Relaxed structures: amorphous Zn69W19Sn12 oxide

A learned potential made each cell by melting and quenching, and DFT then relaxed it at 0 K.

A cell of the glass, with its volume free (O62Sn5W8Zn28), relaxed in r2SCAN+rVV10:
103
Lattice="10.9028 0 0 0 10.9028 0 0 0 10.9028" pbc="T T T"
Zn 1.71 1.304 0.092
O 4.671 2.004 0.057
Zn 0.036 3.566 0.093
O 2.841 10.661 0.34
O 1.955 3.277 0.522
O 4.175 4.858 0.67
Zn 3.492 6.742 0.708
O 7.931 8.421 0.821
O 5.376 7.232 0.923
O 10.288 7.409 1.036
O 6.668 3.226 1.122
Zn 6.066 5.273 1.227
O 9.522 0.013 1.334
W 6.256 8.792 1.318
Zn 7.689 0.757 1.47
O 6.074 10.637 1.499
O 1.274 9.075 1.827
Zn 9.981 9.182 1.856
O 1.358 0.862 2.024
Zn 5.088 2.28 1.96
O 10.237 3.302 2.004
O 2.171 6.224 1.979
Zn 2.656 4.335 2.117
O 3.889 9.066 2.252
Zn 10.463 1.261 2.506
W 2.729 10.556 2.52
O 4.009 0.88 2.714
O 7.358 5.457 2.706
Zn 7.736 3.632 2.85
O 8.113 1.758 3.027
Sn 0.997 7.444 3.038
O 4.27 3.671 3.096
O 10.57 5.832 3.114
O 6.396 8.501 3.125
O 1.503 3.544 3.633
W 10.741 4.139 3.599
O 10.268 8.492 3.64
Zn 4.089 7.809 3.739
Zn 7.098 6.794 3.941
O 5.039 6.087 4.241
O 2.192 10.314 4.216
O 10.535 1.062 4.439
O 2.303 7.446 4.515
O 6.448 3.263 4.644
O 9.306 3.551 4.587
W 4.965 4.29 4.673
Sn 8.65 1.477 4.908
O 7.954 10.473 4.87
Zn 9.112 8.815 5.03
Zn 1.272 0.685 5.345
O 0.375 5.051 5.471
O 7.405 7.815 5.549
O 4.698 8.545 5.509
Sn 6.287 9.718 5.648
O 3.672 3.876 5.816
O 5.132 0.486 5.99
Zn 2.784 8.168 6.235
O 2.637 1.364 6.536
O 5.898 4.982 6.474
Zn 5.571 6.946 6.5
O 8.142 2.074 6.679
Zn 7.407 3.839 6.782
O 9.621 8.81 6.923
O 8.82 5.421 6.974
W 10.558 5.063 7.088
O 0.255 0.57 7.158
O 1.374 9.077 7.183
W 4.115 0.784 7.493
Zn 4.092 4.873 7.517
O 3.714 6.925 7.474
O 6.744 9.536 7.556
O 10.733 3.367 7.727
Zn 7.935 7.95 7.705
W 10.807 9.83 7.877
O 0.459 6.379 7.958
Zn 1.278 2.112 8.131
O 3.816 10.065 8.07
Zn 9.183 2.014 8.343
O 6.334 7.019 8.361
O 5.585 1.298 8.547
O 9.167 10.874 8.601
O 2.547 4.609 8.728
Zn 2.209 6.53 8.759
O 7.85 3.535 8.889
O 3 1.867 8.954
Zn 6.812 5.338 9.029
Zn 4.763 8.16 8.992
Zn 7.105 10.59 9.059
O 5.256 4.067 9.159
O 9.153 7.591 9.275
O 0.343 9.669 9.663
O 0.058 1.87 9.976
Sn 6.462 2.609 10.034
O 2.976 7.725 10.034
Sn 3.502 3.568 10.137
O 10.206 5.194 10.327
O 5.676 9.393 10.258
Zn 9.82 0.298 10.397
O 7.622 1.027 10.413
Zn 4.648 0.047 10.739
W 9.195 6.618 10.74
O 7.564 5.8 10.837
Zn 1.821 9.04 10.81

A cell of the glass, with its volume free (O59Sn5W7Zn28), relaxed in r2SCAN+rVV10:
99
Lattice="10.7866 0 0 0 10.7866 0 0 0 10.7866" pbc="T T T"
O 1.428 1.454 0.108
O 9.945 2.413 0.448
O 1.335 7.676 0.664
O 4.914 7.709 0.68
O 9.821 5.725 0.822
O 8.918 8.289 0.795
Zn 5.425 9.656 0.839
Zn 4.899 5.864 1.116
O 3.517 10.22 1.06
Zn 3.123 8.269 1.164
Zn 0.098 9.004 1.298
Zn 8.344 10.144 1.279
Sn 1.07 5.761 1.365
O 7.252 5.903 1.54
Zn 0.891 2.563 1.595
O 3.025 5.428 1.6
O 7.233 2.982 1.845
W 8.741 6.881 1.959
O 6.665 10.367 2.12
O 10.112 10.612 2.064
Zn 3.232 0.642 2.479
O 0.692 4.183 2.526
Zn 6.098 1.419 2.579
O 4.375 2.178 2.554
Zn 3.574 3.916 2.65
O 10.597 7.017 2.744
O 5.36 4.948 2.872
W 7.038 4.316 2.994
O 2.993 8.108 3.049
O 1.629 1.554 3.128
O 8.093 7.973 3.261
O 8.63 5.214 3.418
Sn 0.059 0.542 3.905
O 9.57 2.177 3.937
Zn 10.177 4.11 3.926
Zn 7.191 9.581 3.939
O 1.131 9.677 4.187
O 3.818 10.544 4.25
Zn 0.168 7.995 4.31
O 2.888 4.23 4.442
O 6.656 0.713 4.458
O 6.978 3.335 4.529
W 3.186 8.834 4.649
Zn 2.39 2.403 4.852
O 9.227 10.564 5.015
O 4.738 8.103 5.126
Sn 8.186 1.646 5.346
Zn 1.785 5.503 5.302
O 1.857 7.422 5.288
Zn 5.013 0.793 5.48
O 10.755 4.903 5.623
O 5.909 5.506 5.572
O 0.817 1.568 5.733
Zn 4.403 4.364 5.718
O 7.307 8.902 5.774
O 9.777 7.898 5.869
O 4.044 2.402 5.971
Zn 7.397 4.482 6.444
Sn 6.365 7.247 6.391
O 2.701 9.545 6.48
O 8.71 3.087 6.585
Zn 10.646 3.118 6.627
W 9.078 9.439 6.663
Zn 9.891 6.158 6.912
Zn 1.499 0.295 7.022
O 2.974 5.306 6.974
Zn 1.359 8.187 7.034
O 8.153 0.464 7.112
O 7.972 6.199 7.145
O 0.001 9.784 7.266
O 5.353 0.373 7.429
O 5.976 3.761 7.809
O 5.16 7.856 7.778
Zn 4.167 9.622 7.84
Zn 4.187 2.015 7.876
O 0.884 3.799 8.076
O 0.761 6.662 8.098
O 8.264 9.064 8.215
O 2.643 0.927 8.451
O 10.463 1.398 8.636
W 2.323 4.993 8.64
Sn 6.975 0.005 8.721
O 3.418 3.576 9.017
Zn 1.673 2.427 9.243
O 2.955 8.967 9.275
W 6.566 3.576 9.488
O 8.272 4.057 9.488
Zn 1.46 7.788 9.539
O 3.124 6.307 9.576
Zn 4.689 7.729 9.574
O 6.379 1.789 9.727
O 5.756 9.714 9.763
Zn 2.553 10.654 10.191
O 8.51 0.202 10.251
W 10.268 0.849 10.275
O 1.095 4.754 10.325
O 0.376 10.014 10.32
Zn 9.964 4.241 10.35
O 5.587 4.561 10.578

A cell of the glass, with its volume free (O62Sn5W8Zn28), relaxed in r2SCAN+rVV10:
103
Lattice="10.882 0 0 0 10.882 0 0 0 10.882" pbc="T T T"
Zn 0.818 6.751 0.224
O 0.434 9.551 0.211
O 4.67 2.518 0.544
Zn 8.801 6.835 0.47
O 6.562 10.742 0.73
O 9.954 3.463 0.946
O 4.061 5.725 0.867
O 7.635 2.202 1.141
Zn 3.247 1.171 1.262
Zn 0.98 3.674 1.263
Zn 5.78 6.478 1.35
O 3.054 9.923 1.374
O 10.398 7.562 1.487
O 9.135 10.407 1.586
O 1.284 5.546 1.74
O 4.983 8.25 1.881
O 7.619 6.733 1.99
W 10.628 9.478 2.068
Zn 5.251 3.04 2.335
W 7.588 0.525 2.39
O 6.307 4.62 2.473
Zn 3.044 5.629 2.49
O 0.679 10.84 2.718
W 3.517 8.802 2.755
O 1.302 2.766 2.916
Zn 10.781 6.236 2.881
O 1.629 8.386 2.934
O 3.59 1.4 3.101
O 9.282 5.036 3.143
O 6.221 1.496 3.152
O 3.704 3.987 3.21
O 7.188 9.967 3.342
O 8.909 1.367 3.465
W 7.588 5.458 3.458
O 9.912 8.783 3.635
O 3.645 7.041 3.724
Zn 0.02 1.508 3.763
O 4.039 9.775 4.126
W 2.739 2.751 4.218
Zn 8.083 8.54 4.29
Zn 4.95 0.594 4.447
O 7.157 6.827 4.599
O 0.22 6.285 4.83
Zn 0.964 8.245 4.833
O 7.423 4.175 4.884
Zn 8.492 2.607 5.046
O 1.58 1.443 5.101
O 10.406 3.356 5.144
O 2.028 4.189 5.256
O 4.115 2.396 5.429
Sn 3.986 7.076 5.674
O 0.465 9.865 5.773
W 0.274 4.803 5.914
O 5.966 0.755 6.104
O 8.134 9.072 6.129
O 4.618 5.32 6.183
O 2.195 7.575 6.284
O 8.606 1.456 6.536
Zn 6.532 4.904 6.452
O 5.114 8.347 6.57
Sn 1.66 0.218 6.752
O 3.624 0.214 6.882
Zn 9.884 9.29 6.861
O 9.754 5.116 6.981
Zn 7.48 10.74 6.964
Zn 6.922 7.959 7.175
W 4.929 1.875 7.269
O 6.06 3.254 7.418
Zn 3.307 4.63 7.481
O 1.337 4.962 7.555
O 0.701 1.628 7.841
O 7.322 6.171 7.772
O 3.363 2.72 7.902
Zn 4.601 9.737 7.875
Zn 1.404 7.827 8.025
Sn 9.589 1.588 8.213
O 10.357 7.915 8.16
Zn 9.204 6.373 8.384
O 6.601 9.584 8.377
O 1.723 9.787 8.355
O 9.459 10.531 8.392
O 5.302 1.029 8.808
O 4.308 5.235 9.081
Zn 2.011 2.175 9.221
Zn 6.214 5.552 9.233
O 9.877 3.258 9.271
Zn 0.44 4.617 9.274
O 7.972 1.809 9.594
Zn 9.908 9.201 9.703
O 4.312 9.294 9.8
O 2.115 7.623 9.962
O 10.131 5.944 10.11
Zn 3.922 6.935 10.124
O 5.905 7.181 10.339
Sn 6.415 9.126 10.323
Sn 2.349 9.747 10.268
O 1.834 3.747 10.378
O 8.301 8.454 10.429
O 2.376 0.845 10.506
Zn 6.067 1.47 10.518
O 7.528 4.651 10.491
Zn 3.807 4.105 10.64
W 8.559 3.205 10.765

A cell of the glass, with its volume free (O60Sn4W8Zn28), relaxed in r2SCAN+rVV10:
100
Lattice="10.6677 0 0 0 10.6677 0 0 0 10.6677" pbc="T T T"
Sn 9.016 8.889 0.22
Zn 7.494 3.669 0.491
O 5.577 3.263 0.551
O 1.292 4.477 0.79
Sn 10.443 5.701 0.754
Zn 3.392 8.948 0.903
O 9.95 10.657 0.911
Zn 6.273 7.546 0.951
O 7.972 1.794 1.204
O 10.31 7.722 1.193
W 9.821 1.772 1.261
O 8.674 4.984 1.288
O 5.017 0.434 1.39
O 1.179 1.684 1.508
Zn 3.707 5.917 1.497
O 2.353 7.25 1.467
Zn 6.977 0.179 1.601
O 7.62 8.951 1.794
O 5.615 6.121 1.962
Zn 1.798 3.425 2.292
Zn 5.244 3.895 2.334
O 1.681 9.393 2.519
O 4.416 8.955 2.715
O 3.424 4.448 2.802
O 0.343 5.886 2.752
W 1.071 7.677 2.802
O 9.916 2.709 2.864
Zn 1.414 0.472 2.983
Zn 8.755 4.619 3.145
W 4.634 10.601 3.344
O 3.288 1.204 3.358
O 6.885 3.949 3.367
Zn 8.415 8.361 3.516
O 6.354 0.571 3.587
Zn 6.379 5.912 3.689
O 8.795 10.63 3.775
O 10.29 8.338 3.869
O 1.479 3.427 4.305
Zn 2.28 5.269 4.333
O 1.999 7.208 4.322
O 8.203 6.403 4.417
O 0.54 0.972 4.57
Zn 3.216 2.58 4.815
W 10.352 2.596 4.937
O 9.686 4.376 4.854
Zn 6.685 2.956 5.031
O 7.093 8.998 4.976
W 7.736 0.039 5.182
O 8.599 2.024 5.19
O 4.783 3.635 5.175
O 5.371 6.452 5.195
O 4.453 10.274 5.157
Zn 0.541 8.149 5.588
O 6.364 1.128 6.077
W 8.831 5.753 6.141
O 3.013 5.294 6.182
O 6.989 4.544 6.288
W 4.777 5.115 6.424
O 10.499 6.532 6.382
Zn 6.223 7.783 6.386
Zn 1.403 0.689 6.515
O 3.212 1.54 6.528
O 0.283 2.475 6.605
O 8.797 10.323 6.625
O 0.981 9.521 6.724
W 4.737 0.179 7.14
O 7.92 6.973 7.146
O 9.255 4.539 7.424
O 5.932 9.43 7.428
O 5.132 6.504 7.699
Zn 7.48 3.371 7.803
O 3.377 9.927 7.821
Zn 3.001 2.898 7.915
O 4.733 3.907 7.887
Zn 0.906 5.952 8.084
O 8.733 2.062 8.348
O 1.471 4.099 8.343
Sn 9.278 0.2 8.496
Zn 10.401 3.192 8.469
O 0.643 0.688 8.635
O 5.213 1.118 8.579
O 2.089 7.395 8.561
Sn 1.446 9.262 8.669
Zn 8.254 6.12 9.085
Zn 3.92 7.148 9.122
O 10.077 9.054 9.131
Zn 6.361 9.076 9.31
O 7.243 4.502 9.38
O 10.157 5.974 9.494
Zn 5.353 4.558 9.674
O 3.063 2.344 9.843
O 7.82 10.297 9.849
Zn 2.457 4.234 10.031
O 7.609 7.61 10.124
O 3.849 5.539 10.25
Zn 1.739 1.07 10.357
O 4.899 8.36 10.375
O 2.213 9.879 10.392
O 10.092 2.768 10.502
Zn 4.731 1.636 10.555

A cell of the glass, with its volume free (O58Sn5W7Zn27), relaxed in r2SCAN+rVV10:
97
Lattice="10.7752 0 0 0 10.7752 0 0 0 10.7752" pbc="T T T"
O 10.544 8.905 0.098
Zn 0.456 4.053 0.371
O 0.856 6.079 0.352
O 4.027 1.231 0.501
Zn 0.06 0.232 0.561
O 6.674 1.379 0.6
Zn 8.21 2.741 0.597
Zn 7.919 10.663 0.574
O 3.653 5.419 0.916
Zn 4.315 7.262 0.967
O 2.596 8.315 0.958
O 6.56 6.057 1.164
O 9.703 3.798 1.496
Zn 2.707 2.325 1.597
Sn 5.283 4.389 1.6
O 1.628 0.588 1.769
Sn 7.244 8.036 1.825
Zn 8.377 5.202 1.902
Zn 5.364 1.241 2.062
O 5.316 8.447 2.126
O 7.057 3.676 2.194
Zn 2.033 5.427 2.219
O 7.929 9.863 2.395
O 10.133 0.776 2.501
O 8.784 7.028 2.51
O 4.326 3.026 2.727
O 1.531 3.57 2.72
Zn 10.508 2.838 2.995
O 0.517 6.333 3.129
O 3.477 6.468 3.211
Zn 4.038 9.275 3.286
W 1.042 0.042 3.474
O 2.092 9.387 3.514
O 6.805 1.331 3.624
O 4.553 0.343 3.68
Sn 8.614 0.345 3.854
Zn 7.585 3.275 4.095
O 8.523 4.994 4.056
Zn 2.804 3.168 4.177
W 9.962 6.077 4.303
O 1.665 1.378 4.439
O 9.323 2.28 4.476
O 10.395 10.137 4.516
W 3.513 6.627 4.986
W 5.388 1.275 5.088
O 3.933 8.431 5.084
O 2.756 4.81 5.19
O 0.03 4.904 5.385
O 9.654 7.444 5.397
O 3.93 2.25 5.522
O 5.06 6.055 5.619
O 7.925 10.421 5.595
O 6.538 2.674 5.675
Zn 9.306 9.206 6.062
Zn 10.163 2.605 6.2
O 2.063 6.93 6.233
O 5.344 0.089 6.382
Zn 3.768 9.532 6.667
O 1.203 2.923 6.91
Sn 1.623 4.861 6.875
O 2.319 10.626 7.001
Zn 2.738 1.721 7.058
O 8.756 4.074 7.195
Zn 7.808 0.525 7.368
O 9.734 1.086 7.393
Zn 6.717 3.54 7.419
Zn 0.72 7.626 7.414
Zn 4.748 6.113 7.604
O 4.932 8.258 7.67
O 10.247 8.996 7.744
Zn 0.584 10.599 7.757
O 0.141 5.79 7.924
O 6.319 5.241 8.107
O 3.144 5.186 8.168
O 7.502 9.351 8.219
O 6.837 1.839 8.41
O 3.806 2.159 8.649
W 9.306 4.931 8.681
Zn 10.143 1.817 9.121
O 8.801 6.635 9.12
O 1.809 7.912 9.091
W 5.958 8.833 9.071
O 10.546 3.717 9.323
Zn 9.101 8.546 9.317
O 0.89 0.551 9.567
O 5.163 10.318 9.552
Sn 5.408 1.731 9.812
Zn 3.416 4.213 9.782
Zn 2.519 1.363 9.922
O 8.162 4.261 10.014
Zn 6.547 5.521 9.967
O 5.399 7.364 10.028
O 5.327 3.756 10.441
O 9.213 1.136 10.671
O 2.082 3.189 10.728
W 1.223 7.799 10.744
O 7.472 8.83 10.685

A cell of the glass, with its volume free (O62Sn5W8Zn28), relaxed in r2SCAN+rVV10:
103
Lattice="10.9932 0 0 0 10.9932 0 0 0 10.9932" pbc="T T T"
Zn 0.816 1.597 0.04
O 3.947 4.543 0.07
Zn 8.648 6.81 0.299
Zn 3.132 6.478 0.516
O 7.396 8.193 0.707
Sn 10.668 9.866 0.671
O 8.636 10.602 0.73
W 5.548 4.578 0.95
O 1.649 5.366 0.989
O 2.284 2.229 1.116
O 4.98 6.744 1.055
Zn 4.135 1.595 1.191
O 5.582 2.82 1.347
O 9.058 3.33 1.266
O 1.323 8.999 1.48
O 0.015 0.602 1.794
W 7.673 9.614 1.894
O 6.014 10.284 1.944
Zn 0.024 5.345 2.003
O 9.225 6.038 1.99
Zn 2.168 3.819 2.144
O 3.508 0.21 2.399
O 9.71 9.02 2.364
Zn 10.064 2.269 2.459
Zn 8.095 4.408 2.526
O 6.307 5.243 2.514
Zn 1.744 0.935 2.697
O 3.356 7.925 2.705
O 0.384 3.712 2.988
Zn 5.562 7.155 3.013
O 0.507 7.009 3.229
W 1.736 8.384 3.177
O 3.69 4.189 3.268
O 7.499 7.995 3.274
Sn 9.402 7.313 3.555
O 8.045 10.495 3.589
Zn 10.158 10.601 3.688
Sn 4.782 10.656 3.729
O 1.137 10.078 3.91
Zn 7.862 1.426 4.179
O 9.832 1.426 4.246
O 7.838 3.389 4.152
O 5.407 8.881 4.322
O 5.94 1.101 4.401
O 1.82 1.74 4.493
O 4.611 6.342 4.643
Zn 0.544 3.161 4.84
O 9.304 5.743 4.806
W 3.676 4.84 4.932
O 2.197 8.003 5.045
Zn 7.259 9.21 4.984
O 9.664 8.41 5.237
O 1.893 4.786 5.274
O 3.626 10.498 5.444
Zn 4.01 8.379 5.64
Sn 1.786 0.214 5.732
Sn 8.723 4.039 5.766
O 4.532 3.589 5.935
Zn 5.503 1.865 6.027
Zn 0.589 8.091 6.06
O 10.5 3.431 6.48
O 7.533 2.226 6.583
Zn 9.11 6.795 6.559
O 0.464 9.949 6.639
O 7.562 9.872 6.731
O 3.403 5.978 6.928
Zn 9.503 9.811 6.983
O 7.932 5.289 7.059
O 5.167 7.904 7.103
Zn 1.479 5.291 7.243
O 0.07 6.584 7.172
O 1.635 1.174 7.474
O 4.741 1.492 7.751
O 9.545 0.602 8.05
Zn 0.565 2.655 8.043
Zn 3.968 3.302 7.965
O 9.207 8.074 8.111
Zn 6.963 8.627 8.056
W 8.08 1.581 8.21
W 4.632 6.484 8.201
O 2.217 3.866 8.335
O 5.26 4.771 8.391
O 3.329 10.17 8.361
Zn 1.292 10.497 8.534
Zn 7.481 5.242 8.918
O 0.938 8.562 8.879
W 4.746 0.017 8.983
O 6.779 0.715 9.036
O 6.427 6.981 9.031
O 8.427 3.056 9.116
W 10.742 7.294 9.116
O 0.897 5.987 9.508
O 5.71 9.513 9.503
O 3.64 7.031 9.577
O 9.269 5.788 9.788
O 0.227 3.069 9.955
Zn 1.777 4.34 10.23
O 0.468 10.919 10.199
O 4.161 0.762 10.436
Zn 9.582 3.948 10.544
Zn 5.713 7.907 10.684
O 6.856 4.798 10.772
O 10.166 8.104 10.754
